Relaxed surfaces of MgK2C2O6 (R-3m)

Miller indices refer to the conventional cell with roughly a = 5.1 Å, c = 16.9 Å. A slab's termination, or an adsorbate's site, needn't be the most stable one. Unless it was free, the lattice is the bulk crystal's, which may come from another functional.

A (0001) slab (4 C, 4 K, 2 Mg and 12 O atoms), relaxed in r2SCAN+rVV10:
22
Lattice="5.1198 0 0 -2.5599 4.4339 0 0 0 25.4537" pbc="T T F"
K 0 0 7.93
O 2.56 0.192 8.672
C 2.56 1.478 8.701
O 1.447 2.121 8.672
O 3.673 2.121 8.672
Mg 0 2.956 9.876
C 0 0 11.11
O 0 1.287 11.129
O -1.445 3.79 11.129
O 1.445 3.79 11.129
K 2.56 1.478 12
K 0 2.956 13.454
C 0 0 14.343
O 1.115 0.644 14.325
O 4.005 0.644 14.325
O 2.56 3.147 14.325
Mg 2.56 1.478 15.578
O -1.113 2.313 16.781
O 1.113 2.313 16.781
C 0 2.956 16.753
O 0 4.242 16.781
K 0 0 17.523

A (0001) slab (6 C, 6 K, 3 Mg and 18 O atoms), relaxed in r2SCAN+rVV10 with the first 13 atoms held:
33
Lattice="5.1198 0 0 -2.5599 4.4339 0 0 0 31.1384" pbc="T T F"
K 2.56 1.478 11.989
K 0 2.956 13.465
O 1.108 0.64 14.339
O 4.011 0.64 14.339
O 2.56 3.154 14.339
C 0 0 14.362
Mg 2.56 1.478 15.569
O -1.108 2.316 16.799
O 1.108 2.316 16.799
C 0 2.956 16.777
O 0 4.236 16.799
K 0 0 17.674
K 2.56 1.478 19.15
K 0 0 7.93
O 2.56 0.192 8.672
C 2.56 1.478 8.701
O 1.447 2.121 8.672
O 3.673 2.121 8.672
Mg 0 2.956 9.876
C 0 0 11.11
O 0 1.287 11.129
O -1.445 3.79 11.129
O 1.445 3.79 11.129
O 0 1.669 20.009
C 0 2.956 20.028
O -1.115 3.6 20.009
O 1.115 3.6 20.009
Mg 0 0 21.262
C 2.56 1.478 22.438
O 1.447 0.835 22.466
O 3.673 0.835 22.466
O 2.56 2.764 22.466
K 0 2.956 23.208
